Relaxed structures from a DFT study of interstitial Zn at the 90° Shockley partial in Si (Fd-3m)

They can include metastable forms and reference structures, such as a clean host or a free molecule. Learned potentials proposed many of the starting structures, and made any amorphous part.

The defect in the dipole's cell (Si576Zn, charge +2), relaxed in r2SCAN:
577
Lattice="18.8602 -18.9094 0.0129 21.0645 18.9094 -0.0214 0 0 15.3992" pbc="T T T"
Si 19.643 -16.148 0.016
Si 21.831 -15.347 0.018
Si 15.075 -12.984 0.012
Si 21.738 -12.991 0.013
Si 17.298 -12.196 0.015
Si 23.923 -12.163 0.012
Si 10.55 -9.857 0.016
Si 17.263 -9.832 0.012
Si 23.897 -9.822 0.008
Si 19.49 -9.051 0.011
Si 19.518 -6.691 0.012
Si 26.123 -6.704 -0.001
Si 8.26 -5.882 0.009
Si 15.071 -5.894 0.005
Si 21.746 -5.903 0.008
Si 28.337 -5.943 0.021
Si 28.376 -3.598 0.023
Si 15.168 -3.529 0.005
Si 21.849 -3.545 0.009
Si 3.684 -2.757 0.019
Si 17.441 -2.756 0.005
Si 24.084 -2.754 -0.001
Si 17.736 -0.407 0.014
Si 1.082 0.398 0.028
Si 19.974 0.4 -0.005
Si 20.257 2.748 0.007
Si 34.018 2.744 0.004
Si 7.339 2.79 0.001
Si 13.743 2.893 0.017
Si 29.325 3.444 0.036
Si 22.506 3.546 0.006
Si 15.952 3.603 0.007
Si 36.237 3.563 0.001
Si 29.361 5.841 0.019
Si 16.015 5.938 0.01
Si 22.616 5.904 0.004
Si 18.225 6.708 0.003
Si 24.859 6.681 0.006
Si 31.608 6.652 -0.005
Si 24.893 9.048 0.003
Si 11.642 9.059 -0.01
Si 18.25 9.053 0.004
Si 13.848 9.817 0.026
Si 20.457 9.845 -0.002
Si 27.127 9.831 0.013
Si 20.427 12.199 -0.007
Si 27.104 12.206 0.001
Si 22.634 12.993 -0.006
Si 22.542 15.352 -0.01
Si 18.115 16.128 -0.017
Si 3.349 -0.399 0.082
Si 7.629 0.427 0.072
Si 13.83 12.151 0.053
Si 30.588 -2.868 0.152
Si 13.348 0.612 0.263
Si 31.121 -0.619 0.613
Si 11.134 0.615 1.254
Si 33.401 -0.662 1.555
Si 11.72 -3.423 1.806
Si 10.577 2.866 1.76
Si 16.329 -16.14 1.938
Si 18.531 -15.341 1.942
Si 18.424 -12.985 1.938
Si 25.024 -12.96 1.923
Si 13.9 -12.248 1.936
Si 20.632 -12.197 1.937
Si 13.893 -9.856 1.929
Si 20.597 -9.842 1.933
Si 27.186 -9.822 1.907
Si 16.134 -9.06 1.939
Si 29.405 -9.103 1.928
Si 9.431 -9.037 1.942
Si 22.806 -9.045 1.935
Si 29.397 -6.783 1.932
Si 16.166 -6.684 1.941
Si 22.83 -6.696 1.932
Si 9.436 -6.633 1.93
Si 18.414 -5.907 1.938
Si 25.047 -5.917 1.925
Si 11.688 -5.821 1.869
Si 25.128 -3.566 1.927
Si 4.836 -3.535 1.948
Si 18.516 -3.544 1.941
Si 33.775 -2.947 1.91
Si 20.768 -2.752 1.93
Si 27.347 -2.796 1.947
Si 14.057 -2.7 1.909
Si 21.039 -0.401 1.914
Si 27.587 -0.445 1.892
Si 23.31 0.395 1.86
Si 37.715 0.41 1.906
Si 23.615 2.743 1.919
Si 4.076 2.761 1.933
Si 16.965 2.755 1.937
Si 32.733 3.4 1.922
Si 19.191 3.546 1.934
Si 25.907 3.498 1.913
Si 6.228 3.607 1.905
Si 12.711 3.728 1.922
Si 32.721 5.817 1.919
Si 19.296 5.901 1.929
Si 25.985 5.874 1.921
Si 12.734 6.035 1.931
Si 14.949 6.734 1.935
Si 21.52 6.697 1.928
Si 8.343 6.764 1.862
Si 28.267 9.034 1.937
Si 14.955 9.061 1.946
Si 21.556 9.057 1.926
Si 17.154 9.84 1.929
Si 23.78 9.846 1.925
Si 17.124 12.183 1.926
Si 23.758 12.21 1.922
Si 19.316 12.978 1.919
Si 25.981 13.009 1.926
Si 19.223 15.327 1.905
Si 21.405 16.14 1.914
Si 21.087 18.497 1.927
Si 31.594 -6.037 2.024
Si 7.059 -2.705 1.956
Si 14.528 -0.373 2.01
Si 4.479 0.414 2
Si 16.746 0.402 1.962
Si 30.383 2.674 2.023
Si 28.247 6.635 1.958
Si 31.587 -3.711 2.07
Si 6.792 -0.34 2.107
Si 29.788 0.373 2.296
Zn 31.932 -0.649 3.515
Si 11.233 -0.342 3.462
Si 34.318 0.363 3.683
Si 9.468 3.681 3.695
Si 26.093 -9.069 3.84
Si 12.777 -9.028 3.846
Si 12.792 -6.628 3.824
Si 24.07 -2.762 3.847
Si 10.66 -2.648 3.754
Si 36.621 -0.455 3.785
Si 24.273 -0.408 3.823
Si 1.104 0.407 3.845
Si 26.488 0.393 3.766
Si 33.983 2.724 3.824
Si 13.684 2.782 3.828
Si 22.519 3.543 3.845
Si 36.22 3.533 3.834
Si 22.627 5.906 3.848
Si 9.449 6.005 3.764
Si 24.872 6.687 3.844
Si 24.91 9.062 3.845
Si 20.418 12.19 3.848
Si 27.148 12.254 3.846
Si 22.624 12.982 3.846
Si 22.524 15.338 3.84
Si 18.13 16.115 3.837
Si 19.65 -16.144 3.868
Si 21.836 -15.34 3.87
Si 15.062 -13.007 3.857
Si 21.736 -12.99 3.862
Si 17.29 -12.214 3.861
Si 23.929 -12.193 3.858
Si 10.547 -9.864 3.862
Si 17.261 -9.848 3.859
Si 23.892 -9.849 3.856
Si 19.487 -9.063 3.858
Si 19.518 -6.703 3.857
Si 26.094 -6.739 3.851
Si 28.316 -6.038 3.857
Si 15.055 -5.868 3.864
Si 21.743 -5.909 3.856
Si 8.323 -5.802 3.864
Si 28.321 -3.723 3.853
Si 21.842 -3.554 3.852
Si 34.832 -3.623 3.883
Si 15.127 -3.492 3.87
Si 8.311 -3.387 3.854
Si 3.658 -2.767 3.864
Si 17.421 -2.742 3.867
Si 3.336 -0.407 3.87
Si 17.72 -0.393 3.922
Si 13.43 0.425 3.902
Si 19.991 0.398 3.872
Si 20.269 2.749 3.855
Si 26.976 2.715 3.877
Si 7.294 2.892 3.856
Si 15.901 3.552 3.858
Si 29.353 5.832 3.914
Si 15.992 5.904 3.86
Si 31.606 6.641 3.854
Si 18.207 6.685 3.853
Si 11.642 6.768 3.853
Si 18.239 9.035 3.851
Si 11.638 9.088 3.86
Si 13.858 9.806 3.88
Si 20.446 9.835 3.852
Si 27.149 9.862 3.854
Si 13.846 12.129 3.915
Si 16.025 12.942 3.862
Si 30.486 -2.877 4.045
Si 29.314 3.431 3.976
Si 7.703 0.602 4.123
Si 29.77 -0.613 4.605
Si 9.906 0.606 5.124
Si 27.545 -0.614 5.571
Si 10.444 2.85 5.628
Si 11.71 -3.433 5.739
Si 33.418 -0.44 5.741
Si 37.702 0.402 5.713
Si 8.357 6.746 5.714
Si 21.109 18.504 5.74
Si 16.304 -16.15 5.787
Si 18.513 -15.354 5.792
Si 18.414 -12.996 5.79
Si 25.023 -12.945 5.796
Si 13.941 -12.204 5.783
Si 20.624 -12.208 5.788
Si 20.586 -9.853 5.786
Si 13.914 -9.827 5.769
Si 27.194 -9.831 5.761
Si 22.795 -9.064 5.78
Si 29.399 -9.07 5.794
Si 9.429 -9.044 5.789
Si 16.151 -9.047 5.781
Si 16.18 -6.68 5.778
Si 22.811 -6.719 5.782
Si 29.397 -6.747 5.806
Si 9.434 -6.643 5.785
Si 25.024 -5.954 5.777
Si 31.603 -6.015 5.847
Si 18.425 -5.906 5.781
Si 11.682 -5.83 5.763
Si 4.82 -3.552 5.78
Si 25.075 -3.621 5.776
Si 18.53 -3.548 5.78
Si 27.295 -2.915 5.777
Si 20.781 -2.751 5.78
Si 33.716 -2.812 5.79
Si 7.029 -2.708 5.77
Si 14.018 -2.695 5.818
Si 21.057 -0.402 5.79
Si 4.318 0.409 5.821
Si 16.587 0.407 5.846
Si 23.294 0.409 5.774
Si 16.953 2.749 5.785
Si 4.08 2.773 5.782
Si 23.593 2.757 5.781
Si 19.187 3.539 5.777
Si 25.864 3.536 5.784
Si 32.853 3.513 5.789
Si 6.237 3.63 5.8
Si 12.658 3.581 5.755
Si 12.703 5.926 5.763
Si 19.295 5.897 5.777
Si 25.969 5.901 5.78
Si 32.783 5.889 5.773
Si 14.915 6.691 5.785
Si 21.521 6.688 5.774
Si 28.225 6.668 5.81
Si 14.938 9.03 5.802
Si 21.556 9.048 5.774
Si 28.258 9.054 5.786
Si 17.145 9.809 5.777
Si 23.781 9.834 5.772
Si 17.126 12.151 5.775
Si 23.753 12.198 5.768
Si 19.311 12.977 5.773
Si 25.973 12.993 5.769
Si 19.227 15.333 5.775
Si 21.412 16.143 5.766
Si 31.592 -3.692 5.92
Si 6.527 -0.374 5.883
Si 14.265 -0.334 5.947
Si 30.625 2.692 5.886
Si 31.2 0.381 6.207
Si 9.813 -0.373 7.309
Si 10.409 -2.681 7.596
Si 26.73 0.358 7.591
Si 34.53 0.396 7.626
Si 9.464 3.674 7.587
Si 9.441 5.996 7.641
Si 19.643 -16.148 7.718
Si 21.831 -15.347 7.718
Si 15.074 -12.988 7.714
Si 21.738 -12.991 7.713
Si 17.296 -12.198 7.716
Si 23.924 -12.163 7.712
Si 10.55 -9.859 7.715
Si 17.262 -9.834 7.712
Si 23.897 -9.822 7.709
Si 19.489 -9.052 7.711
Si 12.786 -9.049 7.697
Si 26.105 -9.043 7.686
Si 12.815 -6.664 7.674
Si 19.517 -6.692 7.711
Si 26.124 -6.704 7.703
Si 8.26 -5.882 7.709
Si 15.071 -5.895 7.705
Si 21.746 -5.905 7.709
Si 28.336 -5.94 7.725
Si 28.382 -3.595 7.742
Si 34.821 -3.642 7.695
Si 8.186 -3.509 7.698
Si 15.168 -3.529 7.704
Si 21.849 -3.547 7.708
Si 3.683 -2.757 7.719
Si 17.442 -2.756 7.705
Si 24.086 -2.756 7.704
Si 17.737 -0.407 7.713
Si 24.419 -0.413 7.652
Si 36.73 -0.416 7.665
Si 1.082 0.398 7.729
Si 19.975 0.399 7.696
Si 20.257 2.748 7.706
Si 27.014 2.711 7.673
Si 34.018 2.726 7.716
Si 7.339 2.79 7.701
Si 13.743 2.893 7.716
Si 22.505 3.546 7.707
Si 15.953 3.603 7.707
Si 36.232 3.558 7.704
Si 29.36 5.836 7.721
Si 16.015 5.938 7.71
Si 22.615 5.904 7.704
Si 31.608 6.648 7.698
Si 11.645 6.737 7.683
Si 18.225 6.708 7.703
Si 24.858 6.681 7.708
Si 24.893 9.048 7.703
Si 11.643 9.059 7.691
Si 18.25 9.054 7.705
Si 13.849 9.819 7.726
Si 20.457 9.845 7.699
Si 27.127 9.83 7.713
Si 20.427 12.199 7.699
Si 27.104 12.206 7.7
Si 16.023 12.932 7.688
Si 22.634 12.993 7.695
Si 22.541 15.351 7.694
Si 18.113 16.13 7.692
Si 3.349 -0.399 7.779
Si 7.629 0.428 7.771
Si 29.324 3.438 7.75
Si 13.829 12.152 7.762
Si 30.594 -2.865 7.867
Si 13.349 0.612 7.963
Si 31.131 -0.627 8.382
Si 11.135 0.616 8.954
Si 33.337 -0.614 9.362
Si 11.72 -3.423 9.505
Si 10.578 2.866 9.459
Si 16.328 -16.141 9.641
Si 18.529 -15.341 9.643
Si 18.425 -12.985 9.638
Si 25.023 -12.961 9.622
Si 13.898 -12.249 9.637
Si 20.632 -12.197 9.636
Si 13.894 -9.857 9.629
Si 20.597 -9.841 9.633
Si 27.185 -9.823 9.607
Si 16.134 -9.06 9.639
Si 29.403 -9.101 9.626
Si 9.431 -9.037 9.641
Si 22.806 -9.044 9.635
Si 29.399 -6.782 9.635
Si 16.166 -6.684 9.641
Si 22.831 -6.694 9.633
Si 9.436 -6.633 9.629
Si 18.414 -5.907 9.638
Si 25.047 -5.914 9.627
Si 11.688 -5.821 9.568
Si 25.135 -3.562 9.632
Si 4.836 -3.535 9.648
Si 18.517 -3.544 9.64
Si 33.749 -2.902 9.629
Si 20.769 -2.752 9.631
Si 14.058 -2.7 9.608
Si 21.036 -0.401 9.617
Si 27.604 -0.434 9.602
Si 23.302 0.395 9.578
Si 37.712 0.409 9.615
Si 23.614 2.743 9.62
Si 4.076 2.76 9.633
Si 16.966 2.755 9.637
Si 32.73 3.395 9.631
Si 19.191 3.545 9.634
Si 25.905 3.5 9.623
Si 6.227 3.607 9.604
Si 12.711 3.728 9.621
Si 32.722 5.81 9.619
Si 19.297 5.899 9.629
Si 25.985 5.875 9.623
Si 12.734 6.035 9.63
Si 14.949 6.735 9.635
Si 21.52 6.696 9.629
Si 8.342 6.764 9.562
Si 28.267 9.034 9.636
Si 14.955 9.063 9.646
Si 21.557 9.056 9.627
Si 17.153 9.843 9.629
Si 23.781 9.846 9.626
Si 17.121 12.186 9.628
Si 23.758 12.21 9.623
Si 19.312 12.985 9.622
Si 25.981 13.009 9.625
Si 19.218 15.335 9.617
Si 21.401 16.142 9.615
Si 21.082 18.5 9.624
Si 31.592 -6.02 9.723
Si 27.35 -2.789 9.663
Si 7.059 -2.705 9.655
Si 14.529 -0.373 9.71
Si 4.478 0.414 9.699
Si 16.747 0.401 9.662
Si 30.384 2.652 9.731
Si 28.247 6.634 9.659
Si 31.578 -3.697 9.797
Si 6.791 -0.34 9.806
Si 29.799 0.349 10.023
Si 11.233 -0.342 11.162
Si 34.263 0.347 11.37
Si 9.468 3.681 11.394
Si 26.088 -9.074 11.539
Si 12.777 -9.027 11.545
Si 12.793 -6.628 11.524
Si 10.66 -2.648 11.453
Si 24.29 -0.406 11.529
Si 36.57 -0.42 11.482
Si 1.103 0.407 11.543
Si 26.506 0.375 11.487
Si 33.99 2.712 11.523
Si 13.684 2.782 11.527
Si 22.519 3.542 11.547
Si 36.214 3.54 11.533
Si 22.627 5.905 11.548
Si 9.449 6.005 11.464
Si 24.872 6.687 11.545
Si 18.24 9.034 11.548
Si 24.911 9.062 11.546
Si 20.418 12.191 11.546
Si 27.148 12.254 11.546
Si 22.623 12.984 11.545
Si 22.524 15.34 11.539
Si 18.113 16.144 11.537
Si 19.649 -16.144 11.567
Si 21.835 -15.341 11.569
Si 15.067 -13.004 11.556
Si 21.734 -12.991 11.562
Si 17.291 -12.21 11.56
Si 23.927 -12.196 11.557
Si 10.548 -9.863 11.561
Si 23.889 -9.853 11.555
Si 17.263 -9.846 11.558
Si 19.489 -9.06 11.558
Si 19.52 -6.7 11.557
Si 26.09 -6.747 11.551
Si 28.305 -6.046 11.554
Si 15.055 -5.868 11.563
Si 21.744 -5.906 11.556
Si 8.323 -5.802 11.563
Si 28.329 -3.739 11.564
Si 21.845 -3.552 11.553
Si 34.824 -3.617 11.577
Si 15.128 -3.492 11.569
Si 8.312 -3.387 11.553
Si 3.658 -2.766 11.563
Si 24.071 -2.76 11.55
Si 17.422 -2.743 11.567
Si 3.335 -0.407 11.569
Si 17.721 -0.394 11.624
Si 13.43 0.425 11.601
Si 19.991 0.397 11.577
Si 20.27 2.748 11.556
Si 26.981 2.702 11.578
Si 7.294 2.892 11.556
Si 15.9 3.552 11.557
Si 29.355 5.83 11.613
Si 15.992 5.904 11.559
Si 31.606 6.643 11.551
Si 18.207 6.685 11.551
Si 11.641 6.769 11.552
Si 11.637 9.089 11.558
Si 13.856 9.81 11.579
Si 20.446 9.835 11.551
Si 27.15 9.862 11.554
Si 13.844 12.132 11.61
Si 16.02 12.95 11.561
Si 30.461 -2.872 11.726
Si 29.315 3.431 11.673
Si 7.701 0.602 11.823
Si 29.9 -0.623 12.224
Si 9.906 0.606 12.823
Si 27.693 -0.617 13.226
Si 10.444 2.85 13.327
Si 11.71 -3.433 13.438
Si 33.41 -0.438 13.399
Si 37.702 0.402 13.397
Si 8.356 6.745 13.414
Si 21.106 18.508 13.44
Si 16.304 -16.149 13.482
Si 18.512 -15.352 13.49
Si 18.415 -12.994 13.488
Si 25.022 -12.946 13.496
Si 13.943 -12.199 13.48
Si 20.624 -12.207 13.488
Si 20.587 -9.852 13.486
Si 13.916 -9.824 13.469
Si 27.193 -9.832 13.459
Si 22.795 -9.062 13.479
Si 29.398 -9.071 13.494
Si 9.429 -9.043 13.488
Si 16.152 -9.044 13.48
Si 16.181 -6.678 13.478
Si 22.814 -6.716 13.482
Si 29.396 -6.749 13.5
Si 9.435 -6.642 13.485
Si 31.6 -6.01 13.542
Si 18.425 -5.905 13.481
Si 25.025 -5.947 13.475
Si 11.682 -5.83 13.462
Si 4.821 -3.551 13.479
Si 25.085 -3.612 13.478
Si 18.531 -3.547 13.48
Si 27.293 -2.898 13.464
Si 20.781 -2.751 13.48
Si 33.705 -2.8 13.477
Si 7.029 -2.708 13.47
Si 14.018 -2.695 13.518
Si 21.064 -0.403 13.494
Si 4.316 0.408 13.521
Si 16.586 0.407 13.546
Si 23.302 0.406 13.476
Si 16.953 2.749 13.484
Si 4.079 2.772 13.482
Si 23.597 2.755 13.482
Si 19.187 3.539 13.477
Si 25.869 3.532 13.48
Si 32.856 3.525 13.473
Si 6.236 3.629 13.5
Si 12.657 3.582 13.454
Si 12.702 5.926 13.462
Si 19.294 5.897 13.476
Si 25.971 5.898 13.48
Si 32.785 5.896 13.47
Si 14.914 6.691 13.485
Si 21.521 6.688 13.473
Si 28.225 6.67 13.507
Si 14.938 9.031 13.499
Si 21.557 9.047 13.472
Si 28.258 9.055 13.486
Si 17.146 9.807 13.474
Si 23.781 9.835 13.472
Si 17.128 12.147 13.465
Si 23.753 12.199 13.467
Si 19.31 12.983 13.469
Si 25.974 12.994 13.469
Si 19.224 15.34 13.459
Si 21.41 16.146 13.464
Si 31.582 -3.687 13.592
Si 6.525 -0.375 13.583
Si 14.264 -0.334 13.647
Si 30.633 2.698 13.579
Si 31.234 0.393 13.839
Si 9.813 -0.374 15.008
Si 26.78 0.34 15.237
Si 34.552 0.428 15.24
Si 10.409 -2.681 15.296
Si 24.451 -0.413 15.346
Si 9.464 3.674 15.287
Si 9.441 5.996 15.341
Si 12.786 -9.048 15.396
Si 26.105 -9.044 15.385
Si 12.815 -6.663 15.374
Si 34.829 -3.658 15.357
Si 8.186 -3.509 15.398
Si 36.739 -0.416 15.355
Si 27.021 2.701 15.367
Si 11.645 6.736 15.383
Si 16.028 12.92 15.382
